Relaxed crystal structures

KAlMo2O8 (P-3m1), relaxed in PBE0:
{"group": "P-3m1", "cell": {"a": 5.551, "c": 7.238}, "sites": [["Al", "1a", 0, 0, 0], ["K", "1b", 0, 0, 0.5], ["Mo", "2d", "1/3", "2/3", 0.2295], ["O", "2d", "1/3", "2/3", 0.4652], ["O", "6i", 0.1587, 0.8413, 0.154]]}
